Relaxed crystal structures

Sm5Th3Sb8 (R-3m), relaxed in r2SCAN+rVV10:
{"group": "R-3m", "cell": {"a": 8.941, "c": 21.847}, "sites": [["Sm", "3a", 0, 0, 0], ["Sm", "3b", 0, 0, 0.5], ["Sm", "9d", 0.5, 0, 0.5], ["Th", "9e", 0.5, 0, 0], ["Sb", "6c", 0, 0, 0.2488], ["Sb", "18h", 0.1661, 0.8339, 0.084]]}

K3SmSb2 (Ibam), relaxed in r2SCAN+rVV10:
{"group": "Ibam", "cell": {"a": 16.451, "b": 8.187, "c": 7.613}, "sites": [["Sm", "4a", 0, 0, 0.25], ["K", "4b", 0.5, 0, 0.25], ["K", "8j", 0.3136, 0.2806, 0], ["Sb", "8j", 0.1057, 0.2055, 0]]}

Cs3SmSb2 (Ibam), relaxed in r2SCAN+rVV10:
{"group": "Ibam", "cell": {"a": 17.033, "b": 9.008, "c": 7.887}, "sites": [["Sm", "4a", 0, 0, 0.25], ["Cs", "4b", 0.5, 0, 0.25], ["Cs", "8j", 0.3184, 0.2702, 0], ["Sb", "8j", 0.0984, 0.1878, 0]]}

K3SmSb2 (Ia-3), relaxed in r2SCAN+rVV10:
{"group": "Ia-3", "cell": {"a": 15.701}, "sites": [["Sm", "16c", 0.1129, 0.1129, 0.1129], ["K", "48e", 0.1589, 0.3773, 0.1066], ["Sb", "8a", 0, 0, 0], ["Sb", "24d", 0.2014, 0, 0.25]]}

Rb3SmSb2 (Ia-3), relaxed in r2SCAN+rVV10:
{"group": "Ia-3", "cell": {"a": 16.069}, "sites": [["Sm", "16c", 0.1103, 0.1103, 0.1103], ["Rb", "48e", 0.1668, 0.3777, 0.1012], ["Sb", "8a", 0, 0, 0], ["Sb", "24d", 0.1886, 0, 0.25]]}

Rb3SmSb2 (Ibam), no spin, relaxed in r2SCAN+rVV10:
{"group": "Ibam", "cell": {"a": 16.721, "b": 8.625, "c": 7.758}, "sites": [["Sm", "4a", 0, 0, 0.25], ["Rb", "4b", 0.5, 0, 0.25], ["Rb", "8j", 0.315, 0.2812, 0], ["Sb", "8j", 0.1017, 0.1963, 0]]}

Na3SmSb2 (Ia-3), relaxed in r2SCAN+rVV10:
{"group": "Ia-3", "cell": {"a": 14.623}, "sites": [["Sm", "16c", 0.1199, 0.1199, 0.1199], ["Na", "48e", 0.1425, 0.3797, 0.1175], ["Sb", "8a", 0, 0, 0], ["Sb", "24d", 0.2313, 0, 0.25]]}

K3SmSb2 (P-3m1), no spin, relaxed in r2SCAN+rVV10:
{"group": "P-3m1", "cell": {"a": 5.344, "c": 8.056}, "sites": [["Sm", "1a", 0, 0, 0], ["K", "1b", 0, 0, 0.5], ["K", "2d", "1/3", "2/3", 0.685], ["Sb", "2d", "1/3", "2/3", 0.1896]]}

K21Sm5Th3Sb16 (R3), relaxed in r2SCAN+rVV10:
{"group": "R3", "cell": {"a": 22.196, "c": 13.472}, "sites": [["Sm", "3a", 0, 0, 0.2258], ["Sm", "3a", 0, 0, 0.7779], ["Th", "9b", 0.9087, 0.3172, 0.5974], ["Sm", "9b", 0.0932, 0.6835, 0.415], ["Sb", "3a", 0, 0, 0.0032], ["Sb", "9b", 0.832, 0.1691, 0.6717], ["Sb", "9b", 0.9536, 0.1025, 0.2994], ["Sb", "9b", 0.0497, 0.9006, 0.705], ["Sb", "9b", 0.0506, 0.3932, 0.7059], ["Sb", "9b", 0.9542, 0.5945, 0.3058], ["K", "9b", 0.0485, 0.8864, 0.4345], ["K", "9b", 0.9376, 0.1127, 0.5616], ["K", "9b", 0.846, 0.4171, 0.3748], ["K", "9b", 0.1293, 0.5745, 0.642], ["K", "9b", 0.465, 0.971, 0.2645], ["K", "9b", 0.5581, 0.6743, 0.4586], ["K", "9b", 0.4317, 0.3398, 0.5617]]}

K2ThSb2 (Ibam), no spin, relaxed in r2SCAN+rVV10:
{"group": "Ibam", "cell": {"a": 13.951, "b": 8.491, "c": 7.696}, "sites": [["Th", "4a", 0, 0, 0.25], ["K", "8j", 0.3516, 0.1296, 0], ["Sb", "8j", 0.1074, 0.2201, 0]]}

K3SmSb2 (Cmce), no spin, relaxed in r2SCAN+rVV10:
{"group": "Cmce", "cell": {"a": 15.592, "b": 15.891, "c": 8.014}, "sites": [["K", "8d", 0.1062, 0, 0], ["K", "16g", 0.1282, 0.2375, 0.0527], ["Sm", "8d", 0.3662, 0, 0], ["Sb", "8e", 0.25, 0.3975, 0.25], ["Sb", "8f", 0, 0.1132, 0.3257]]}

K3SmSb2 (Ibam), relaxed in r2SCAN+rVV10:
{"group": "Ibam", "cell": {"a": 15.885, "b": 8.044, "c": 7.924}, "sites": [["Sm", "4a", 0, 0, 0.25], ["K", "4b", 0.5, 0, 0.25], ["K", "8f", 0.2631, 0, 0.25], ["Sb", "8j", 0.1089, 0.2061, 0]]}

K3SmSb2 (Ibam), relaxed in HSEsol:
{"group": "Ibam", "cell": {"a": 15.858, "b": 8.024, "c": 7.885}, "sites": [["Sm", "4a", 0, 0, 0.25], ["K", "4b", 0.5, 0, 0.25], ["K", "8f", 0.2621, 0, 0.25], ["Sb", "8j", 0.108, 0.2047, 0]]}

Rb3SmSb2 (Ibam), no spin, relaxed in r2SCAN+rVV10:
{"group": "Ibam", "cell": {"a": 16.407, "b": 8.326, "c": 8.086}, "sites": [["Sm", "4a", 0, 0, 0.25], ["Rb", "4b", 0.5, 0, 0.25], ["Rb", "8f", 0.265, 0, 0.25], ["Sb", "8j", 0.1054, 0.1955, 0]]}

K3SmSb2 (I-42d), relaxed in HSEsol:
{"group": "I-42d", "cell": {"a": 7.909, "c": 15.415}, "sites": [["Sm", "4a", 0, 0, 0], ["K", "4b", 0, 0, 0.5], ["K", "8c", 0, 0, 0.2728], ["Sb", "8d", 0.1892, 0.25, 0.125]]}

Rb3SmSb2 (Ibam), relaxed in r2SCAN+rVV10:
{"group": "Ibam", "cell": {"a": 16.73, "b": 8.627, "c": 7.758}, "sites": [["Sm", "4a", 0, 0, 0.25], ["Rb", "4b", 0.5, 0, 0.25], ["Rb", "8j", 0.3149, 0.2814, 0], ["Sb", "8j", 0.1017, 0.1963, 0]]}

Rb3SmSb2 (Pccm), relaxed in r2SCAN+rVV10:
{"group": "Pccm", "cell": {"a": 8.454, "b": 8.542, "c": 7.75}, "sites": [["Sm", "2e", 0, 0, 0.25], ["Rb", "2g", 0, 0.5, 0.25], ["Rb", "4q", 0.367, 0.7745, 0], ["Sb", "4q", 0.203, 0.197, 0]]}

Rb3SmSb2 (Cmce), relaxed in r2SCAN+rVV10:
{"group": "Cmce", "cell": {"a": 15.996, "b": 16.318, "c": 8.289}, "sites": [["Rb", "8d", 0.1034, 0, 0], ["Rb", "16g", 0.1301, 0.2356, 0.0651], ["Sm", "8d", 0.3666, 0, 0], ["Sb", "8e", 0.25, 0.4046, 0.25], ["Sb", "8f", 0, 0.1116, 0.3428]]}

Cs3SmSb2 (Pccm), relaxed in r2SCAN+rVV10:
{"group": "Pccm", "cell": {"a": 8.607, "b": 8.998, "c": 7.875}, "sites": [["Sm", "2e", 0, 0, 0.25], ["Cs", "2g", 0, 0.5, 0.25], ["Cs", "4q", 0.3634, 0.7734, 0], ["Sb", "4q", 0.1951, 0.1881, 0]]}

Cs3SmSb2 (P-43m), relaxed in r2SCAN+rVV10:
{"group": "P-43m", "cell": {"a": 10.969}, "sites": [["Sm", "4e", 0.1197, 0.1197, 0.1197], ["Sb", "4e", 0.835, 0.835, 0.835], ["Sb", "4e", 0.2735, 0.2735, 0.2735], ["Cs", "12h", 0.2497, 0.5, 0]]}
